Relaxed structures from a DFT study of these cases:
- MoOCl4 adsorbed on a full inhibitor layer of butanal (bound by butanal → C4H7O* + ½ H2; 5.9 per nm²) on bare Mo(110)
- the reaction MoOCl4 → MoCl4* + O* at a full inhibitor layer of butanal (bound by butanal → C4H7O* + ½ H2; 5.9 per nm²) on bare Mo(110)
- the reaction MoOCl4 → MoOCl3* + Cl* at a full inhibitor layer of butanal (bound by butanal → C4H7O* + ½ H2; 5.9 per nm²) on bare Mo(110)
- the reaction [C4H7O]* + MoOCl4 → Cl* + [C4H7O]MoOCl3* at a full inhibitor layer of butanal (bound by butanal → C4H7O* + ½ H2; 5.9 per nm²) on bare Mo(110)
- MoOCl4 adsorbed on a full inhibitor layer of butanal (bound by butanal → C4H7O* + ½ H2; 5.9 per nm²), less one molecule per cell, on bare Mo(110)
- the reaction MoOCl4 → MoOCl3* + Cl* at a full inhibitor layer of butanal (bound by butanal → C4H7O* + ½ H2; 5.9 per nm²), less one molecule per cell, on bare Mo(110)
- the reaction MoOCl4 → MoOCl4* (between the inhibitors) at a full inhibitor layer of butanal (bound by butanal → C4H7O* + ½ H2; 5.9 per nm²), less one molecule per cell, on bare Mo(110)

They can include metastable forms and reference structures, such as a clean host or a free molecule. Learned potentials proposed many of the starting structures, and made any amorphous part.

A slab (C32Cl4H56Mo89O9), relaxed in r2SCAN+rVV10 with the first 44 atoms held:
190
Lattice="12.9631 0 0 -6.1003 11.8623 0 0 0 27.5" pbc="T T F"
Mo 6.482 0 6
Mo 9.15 0.539 6
Mo 11.819 1.078 6
Mo 1.525 1.618 6
Mo 4.194 2.157 6
Mo 6.863 2.696 6
Mo 9.532 3.235 6
Mo -0.762 3.774 6
Mo 1.906 4.314 6
Mo 4.575 4.853 6
Mo 7.244 5.392 6
Mo -3.05 5.931 6
Mo -0.381 6.47 6
Mo 2.288 7.01 6
Mo 4.957 7.549 6
Mo 7.625 8.088 6
Mo -2.669 8.627 6
Mo 0 9.166 6
Mo 2.669 9.706 6
Mo 5.338 10.245 6
Mo -4.957 10.784 6
Mo -2.288 11.323 6
Mo 0 0 8.223
Mo 2.669 0.539 8.223
Mo 5.338 1.078 8.223
Mo 8.007 1.618 8.223
Mo 10.676 2.157 8.223
Mo 0.381 2.696 8.223
Mo 3.05 3.235 8.223
Mo 5.719 3.774 8.223
Mo 8.388 4.314 8.223
Mo -1.906 4.853 8.223
Mo 0.763 5.392 8.223
Mo 3.431 5.931 8.223
Mo 6.1 6.47 8.223
Mo 8.769 7.01 8.223
Mo -1.525 7.549 8.223
Mo 1.144 8.088 8.223
Mo 3.813 8.627 8.223
Mo 6.482 9.166 8.223
Mo -3.813 9.706 8.223
Mo -1.144 10.245 8.223
Mo 1.525 10.784 8.223
Mo 4.194 11.323 8.223
Mo 1.524 1.588 10.423
Mo 4.179 2.167 10.42
Mo 9.544 3.232 10.377
Mo 9.894 5.909 10.402
Mo 7.638 8.096 10.444
Mo -2.653 8.622 10.442
Mo -4.964 10.775 10.399
Mo 6.463 0.012 10.462
Mo 9.124 0.523 10.48
Mo 11.818 1.068 10.455
Mo 6.868 2.702 10.497
Mo -0.75 3.767 10.464
Mo 1.899 4.293 10.46
Mo 4.597 4.86 10.499
Mo 7.246 5.392 10.491
Mo -0.344 6.469 10.489
Mo 2.306 7.038 10.46
Mo 4.966 7.557 10.497
Mo 0.009 9.194 10.472
Mo 2.661 9.715 10.477
Mo 5.318 10.231 10.452
Mo -2.289 11.314 10.462
Mo 10.625 2.148 12.522
Mo -1.584 7.442 12.462
Mo -0.016 0.094 12.598
Mo 2.67 0.513 12.559
Mo 5.225 1.071 12.642
Mo 7.996 1.739 12.61
Mo 2.972 3.139 12.564
Mo -1.904 4.745 12.633
Mo 3.432 5.915 12.559
Mo 8.783 7 12.645
Mo 6.555 9.141 12.603
Mo -3.822 9.675 12.631
Mo 0.415 2.659 12.744
Mo 5.59 3.828 12.714
Mo 8.539 4.338 12.651
Mo 0.808 5.403 12.673
Mo 6.262 6.577 12.71
Mo -1.087 10.208 12.709
Mo 1.535 10.778 12.682
Mo 4.251 11.359 12.722
Mo 3.63 8.673 12.765
Mo 1.137 7.929 12.894
O 7.207 0.543 14.104
O -0.328 4.298 14.114
O 3.895 4.285 14.055
O 4.001 7.106 14.187
O 3.06 10.437 14.227
O 10.448 0.916 14.286
O 6.294 5.157 14.258
O -3.85 8.401 14.303
C 11.653 0.272 14.519
Cl -0.917 8.497 14.516
C -0.135 1.153 14.6
C 7.616 4.851 14.604
C 2.773 7.633 14.611
C 7.941 9.057 14.585
H -0.398 10.762 14.557
C -1.061 11.666 14.611
C 5.968 0.891 14.665
H -0.568 2.158 14.744
H 6.867 2.945 14.662
C 7.852 3.422 14.679
C 6.707 8.291 14.704
H 1.931 5.681 14.793
C 1.619 6.742 14.803
H 6.963 7.238 14.88
H 8.06 5.523 15.34
H -4.888 9.879 15.285
H 5.5 11.356 15.275
C 3.995 4.312 15.429
H 2.912 8.358 15.414
H 4.787 9.038 15.402
H -2.753 10.645 15.438
H 6.019 1.583 15.501
C -0.173 4.214 15.481
H 3.439 2.352 15.628
C 3.024 10.694 15.573
H -4.818 11.751 15.618
H 3.339 0.506 15.701
H 1.622 1.598 15.697
H 8.856 1.804 15.673
C -2.111 11.497 15.683
C 0.814 0.866 15.751
C 8.674 2.869 15.828
H 0.796 3.81 15.772
H 4.32 5.27 15.807
C 5.761 8.773 15.803
H 9.66 3.34 15.86
H 1.007 10.272 15.903
H -2.018 5.048 15.966
H 3.969 11 15.994
C 3.731 3.245 16.172
H -0.061 6.709 16.204
C 0.965 7.063 16.153
H 6.177 9.688 16.241
C -1.1 4.603 16.347
H 0.919 8.147 16.272
C 1.952 10.565 16.349
H 5.183 6.817 16.504
O 9.381 6.778 16.746
C 5.59 7.743 16.91
C 0.156 0.933 17.128
H 6.921 2.656 17.097
H -0.949 10.341 17.11
C -1.5 11.282 17.066
C 7.932 3.073 17.151
H 12.398 0.125 17.272
H 5.29 0.228 17.318
H -0.375 1.879 17.257
H 1.853 5.409 17.252
C 1.787 6.498 17.303
H 2.806 6.892 17.274
H 7.832 4.133 17.398
H 6.546 7.513 17.382
C 3.832 3.158 17.661
H 4.916 8.103 17.691
C -0.887 4.58 17.825
C 1.971 10.81 17.825
H -2.278 11.232 17.829
H 0.903 0.841 17.92
H 4.353 2.226 17.911
H 5.524 4.487 17.941
H 9.786 0.275 17.953
H 8.445 2.581 17.979
Cl -4.448 9.503 18.048
H 2.823 3.024 18.079
H 0.031 4.031 18.059
H 1.234 11.586 18.06
H 3.967 5.256 18.23
H -0.715 5.609 18.163
H 4.078 10.438 18.237
C 4.524 4.328 18.348
H 1.349 6.771 18.266
Mo -3.474 7.422 18.283
H 1.596 9.911 18.332
H 10.735 2.954 18.363
H 9.973 4.534 18.376
C 3.321 11.209 18.403
C 10.902 4.005 18.608
Cl -1.413 8.126 19.039
H 4.625 4.137 19.417
H 3.242 11.369 19.478
H -1.89 4.084 19.682
Cl 8.076 6.565 19.868

A slab (C32H56Mo88O8), relaxed in r2SCAN+rVV10 with the first 44 atoms held:
184
Lattice="12.9631 0 0 -6.1003 11.8623 0 0 0 27.5" pbc="T T F"
Mo 6.482 0 6
Mo 9.15 0.539 6
Mo 11.819 1.078 6
Mo 1.525 1.618 6
Mo 4.194 2.157 6
Mo 6.863 2.696 6
Mo 9.532 3.235 6
Mo -0.762 3.774 6
Mo 1.906 4.314 6
Mo 4.575 4.853 6
Mo 7.244 5.392 6
Mo -3.05 5.931 6
Mo -0.381 6.47 6
Mo 2.288 7.01 6
Mo 4.957 7.549 6
Mo 7.625 8.088 6
Mo -2.669 8.627 6
Mo 0 9.166 6
Mo 2.669 9.706 6
Mo 5.338 10.245 6
Mo -4.957 10.784 6
Mo -2.288 11.323 6
Mo 0 0 8.223
Mo 2.669 0.539 8.223
Mo 5.338 1.078 8.223
Mo 8.007 1.618 8.223
Mo 10.676 2.157 8.223
Mo 0.381 2.696 8.223
Mo 3.05 3.235 8.223
Mo 5.719 3.774 8.223
Mo 8.388 4.314 8.223
Mo -1.906 4.853 8.223
Mo 0.763 5.392 8.223
Mo 3.431 5.931 8.223
Mo 6.1 6.47 8.223
Mo 8.769 7.01 8.223
Mo -1.525 7.549 8.223
Mo 1.144 8.088 8.223
Mo 3.813 8.627 8.223
Mo 6.482 9.166 8.223
Mo -3.813 9.706 8.223
Mo -1.144 10.245 8.223
Mo 1.525 10.784 8.223
Mo 4.194 11.323 8.223
Mo 1.521 1.591 10.429
Mo 4.179 2.168 10.429
Mo 9.542 3.23 10.383
Mo 9.898 5.91 10.423
Mo 2.295 7.029 10.44
Mo -2.65 8.615 10.444
Mo 0.005 9.188 10.41
Mo -4.96 10.765 10.411
Mo 6.473 0.003 10.465
Mo 9.129 0.521 10.49
Mo 11.818 1.067 10.455
Mo 6.866 2.691 10.51
Mo -0.752 3.769 10.467
Mo 1.902 4.308 10.47
Mo 4.6 4.854 10.495
Mo 7.251 5.389 10.497
Mo -0.377 6.461 10.472
Mo 4.965 7.554 10.495
Mo 7.643 8.098 10.457
Mo 2.677 9.725 10.464
Mo 5.322 10.229 10.458
Mo -2.302 11.32 10.455
Mo 2.659 0.532 12.537
Mo 10.631 2.153 12.527
Mo -1.506 7.536 12.507
Mo -0.029 0.086 12.598
Mo 7.963 1.761 12.623
Mo 2.965 3.151 12.575
Mo -1.915 4.761 12.64
Mo 3.417 5.94 12.613
Mo 8.816 7 12.631
Mo 1.145 8.028 12.616
Mo 6.546 9.118 12.642
Mo -1.155 10.196 12.594
Mo 5.257 1.074 12.702
Mo 0.409 2.681 12.741
Mo 5.574 3.817 12.705
Mo 8.53 4.319 12.688
Mo 0.773 5.438 12.679
Mo 6.263 6.543 12.693
Mo 3.747 8.581 12.725
Mo -3.819 9.647 12.691
Mo 1.525 10.73 12.663
Mo 4.247 11.364 12.739
O 7.08 0.463 14.037
O 3.861 4.329 14.059
O -0.352 4.34 14.156
O 10.46 0.94 14.3
O 6.267 5.115 14.273
O 3.652 7.183 14.336
O 3.05 10.487 14.266
O -3.852 8.338 14.359
C 11.666 0.296 14.529
H -0.521 10.468 14.48
C -0.121 1.179 14.589
C 7.582 4.779 14.617
C 1.212 6.964 14.622
C 2.419 7.78 14.572
C 7.924 9.004 14.617
C -1.129 11.448 14.58
C 5.888 0.676 14.729
H 6.813 2.864 14.658
C 7.806 3.337 14.683
C 6.677 8.24 14.719
H -0.541 2.185 14.759
H 1.482 5.907 14.824
H 6.927 7.178 14.85
H -2.991 10.632 15.245
H 2.491 8.581 15.302
H -4.917 9.804 15.35
H 5.515 11.387 15.294
C 3.854 4.36 15.432
H 8.017 5.425 15.383
H -0.015 8.541 15.376
C -0.203 4.28 15.517
H -0.762 6.97 15.501
H -4.83 11.718 15.53
H 5.962 1.311 15.608
H 1.72 1.542 15.579
H 3.644 2.326 15.579
C 0.191 7.496 15.623
H 4.724 8.726 15.57
C 3.018 10.786 15.59
C -2.208 11.291 15.627
C 0.874 0.859 15.689
H 8.775 1.721 15.717
H 3.423 0.396 15.805
H 0.784 3.931 15.826
H 3.974 5.36 15.832
C 8.596 2.789 15.858
H 9.586 3.249 15.911
C 5.767 8.673 15.87
H 0.981 10.473 15.94
H -2.111 4.965 15.989
H 3.978 11.046 16.012
C 3.717 3.249 16.148
H 6.055 9.684 16.184
C -1.161 4.603 16.381
C 1.94 10.737 16.372
H 5.623 6.708 16.747
H -1.25 9.742 16.816
C -1.695 10.73 16.953
C 0.304 0.966 17.102
H 6.809 2.6 17.08
C 0.688 7.397 17.064
C 5.897 7.72 17.055
C 7.821 3.008 17.16
H 1.581 8.009 17.207
H 12.438 0.271 17.257
H -0.073 1.972 17.293
H 0.948 6.365 17.313
H 7.715 4.071 17.393
H 6.927 7.688 17.424
H -0.941 11.384 17.396
C 3.671 3.163 17.638
H -2.517 10.628 17.667
H -0.069 7.739 17.776
C 1.958 11.078 17.829
H 9.854 0.433 17.885
H 1.069 0.739 17.851
H 2.702 2.738 17.937
C -0.978 4.543 17.863
H 5.245 8.011 17.884
H 7.376 0.061 17.997
H 4.412 2.423 17.97
H 8.31 2.521 18.007
H 0.019 4.148 18.089
H 4.89 4.883 18.134
H 3.161 5.228 18.082
H 10.867 2.704 18.189
H -0.999 5.56 18.269
H 4.027 10.599 18.295
H 9.93 4.175 18.429
C 3.903 4.478 18.367
H 1.523 10.248 18.4
C 3.325 11.431 18.399
C 10.912 3.724 18.575
H 3.842 4.339 19.447
H 3.251 11.677 19.459
H -1.858 3.677 19.648

A slab (C32Cl4H56Mo89O9, net moment 1.8 μB), relaxed in r2SCAN+rVV10 with the first 44 atoms held:
190
Lattice="12.9631 0 0 -6.1003 11.8623 0 0 0 27.5" pbc="T T F"
Mo 6.482 0 6
Mo 9.15 0.539 6
Mo 11.819 1.078 6
Mo 1.525 1.618 6
Mo 4.194 2.157 6
Mo 6.863 2.696 6
Mo 9.532 3.235 6
Mo -0.762 3.774 6
Mo 1.906 4.314 6
Mo 4.575 4.853 6
Mo 7.244 5.392 6
Mo -3.05 5.931 6
Mo -0.381 6.47 6
Mo 2.288 7.01 6
Mo 4.957 7.549 6
Mo 7.625 8.088 6
Mo -2.669 8.627 6
Mo 0 9.166 6
Mo 2.669 9.706 6
Mo 5.338 10.245 6
Mo -4.957 10.784 6
Mo -2.288 11.323 6
Mo 0 0 8.223
Mo 2.669 0.539 8.223
Mo 5.338 1.078 8.223
Mo 8.007 1.618 8.223
Mo 10.676 2.157 8.223
Mo 0.381 2.696 8.223
Mo 3.05 3.235 8.223
Mo 5.719 3.774 8.223
Mo 8.388 4.314 8.223
Mo -1.906 4.853 8.223
Mo 0.763 5.392 8.223
Mo 3.431 5.931 8.223
Mo 6.1 6.47 8.223
Mo 8.769 7.01 8.223
Mo -1.525 7.549 8.223
Mo 1.144 8.088 8.223
Mo 3.813 8.627 8.223
Mo 6.482 9.166 8.223
Mo -3.813 9.706 8.223
Mo -1.144 10.245 8.223
Mo 1.525 10.784 8.223
Mo 4.194 11.323 8.223
Mo 1.524 1.589 10.422
Mo 4.179 2.167 10.42
Mo 9.544 3.234 10.379
Mo 9.894 5.909 10.401
Mo 7.638 8.095 10.444
Mo -2.653 8.622 10.442
Mo -4.964 10.776 10.397
Mo 6.463 0.012 10.462
Mo 9.124 0.522 10.48
Mo 11.817 1.069 10.454
Mo 6.869 2.701 10.496
Mo -0.75 3.768 10.466
Mo 1.899 4.293 10.46
Mo 4.598 4.86 10.498
Mo 7.246 5.393 10.492
Mo -0.344 6.468 10.49
Mo 2.305 7.037 10.46
Mo 4.965 7.556 10.497
Mo 0.008 9.194 10.472
Mo 2.661 9.715 10.476
Mo 5.317 10.23 10.451
Mo -2.289 11.316 10.461
Mo 10.624 2.147 12.523
Mo -1.585 7.44 12.463
Mo -0.015 0.092 12.593
Mo 2.671 0.514 12.56
Mo 5.226 1.072 12.64
Mo 7.998 1.74 12.61
Mo 2.972 3.139 12.564
Mo 8.539 4.339 12.647
Mo -1.902 4.747 12.639
Mo 3.434 5.915 12.559
Mo 8.786 7 12.648
Mo 6.553 9.14 12.6
Mo -3.822 9.678 12.626
Mo 0.414 2.659 12.744
Mo 5.591 3.827 12.715
Mo 0.808 5.402 12.678
Mo 6.263 6.578 12.711
Mo -1.086 10.208 12.712
Mo 1.533 10.778 12.681
Mo 4.251 11.359 12.72
Mo 3.625 8.672 12.768
Mo 1.133 7.927 12.893
O 7.211 0.542 14.101
O -0.326 4.297 14.115
O 3.899 4.285 14.05
O 3.995 7.107 14.188
O 3.063 10.43 14.22
O 10.451 0.912 14.285
O 6.296 5.156 14.255
O -3.85 8.413 14.297
C 11.657 0.268 14.517
Cl -0.917 8.497 14.514
C -0.129 1.146 14.591
C 7.616 4.849 14.605
C 2.765 7.627 14.613
C 7.937 9.061 14.579
H -0.398 10.762 14.556
C -1.059 11.67 14.611
C 5.974 0.89 14.664
H -0.56 2.153 14.738
H 6.864 2.945 14.654
C 7.85 3.421 14.676
C 6.709 8.286 14.7
H 1.93 5.671 14.779
C 1.614 6.731 14.795
H 6.978 7.234 14.876
H 8.067 5.52 15.337
H -4.898 9.885 15.277
H 5.505 11.351 15.273
C 3.997 4.315 15.427
H 2.898 8.35 15.418
H 4.785 9.015 15.407
H 6.025 1.584 15.497
C -0.155 4.184 15.484
H -2.742 10.648 15.458
H 3.441 2.355 15.628
C 3.027 10.684 15.57
H -4.807 11.744 15.603
H 3.339 0.512 15.694
C 0.826 0.859 15.736
H 1.632 1.592 15.675
H 8.848 1.798 15.667
C -2.105 11.508 15.688
C 8.671 2.863 15.824
H 0.822 3.785 15.752
H 4.321 5.274 15.804
C 5.763 8.759 15.803
H 9.658 3.332 15.855
H 1.013 10.25 15.9
H -2.007 4.982 16.018
H 3.972 10.993 15.989
C 0.951 7.038 16.144
C 3.733 3.248 16.171
H -0.072 6.675 16.191
H 6.174 9.676 16.24
H 0.894 8.119 16.272
C 1.957 10.547 16.345
C -1.078 4.537 16.369
H 5.202 6.798 16.51
O 9.43 6.692 16.636
C 5.607 7.727 16.911
C 0.174 0.932 17.114
H 6.913 2.675 17.09
C 7.931 3.072 17.147
H -0.933 10.382 17.13
C -1.486 11.321 17.071
H -0.358 1.876 17.236
H 1.852 5.384 17.234
H 12.42 0.122 17.267
H 5.303 0.273 17.304
C 1.773 6.471 17.293
H 2.788 6.877 17.275
H 7.856 4.132 17.404
H 6.566 7.5 17.379
C 3.829 3.165 17.66
H 4.937 8.085 17.697
C -0.856 4.456 17.844
C 1.975 10.79 17.821
H -2.259 11.283 17.839
H 9.789 0.257 17.95
H 0.923 0.847 17.905
H 4.346 2.232 17.914
H 5.524 4.491 17.943
H 8.436 2.563 17.969
H 0.095 3.954 18.049
Cl -4.498 9.652 18.018
H 2.818 3.035 18.074
Mo -3.454 7.568 18.08
H 1.235 11.564 18.057
H 3.967 5.263 18.228
H -0.752 5.476 18.232
H 4.082 10.419 18.234
H 10.833 2.74 18.267
C 4.523 4.334 18.347
H 1.324 6.731 18.254
H 1.599 9.89 18.326
H 10.028 4.301 18.442
C 3.325 11.19 18.399
C 10.97 3.772 18.598
Cl -1.316 8.104 18.806
H 4.62 4.144 19.416
H 3.246 11.351 19.474
H -1.793 3.764 19.67
Cl 8.307 6.519 19.741
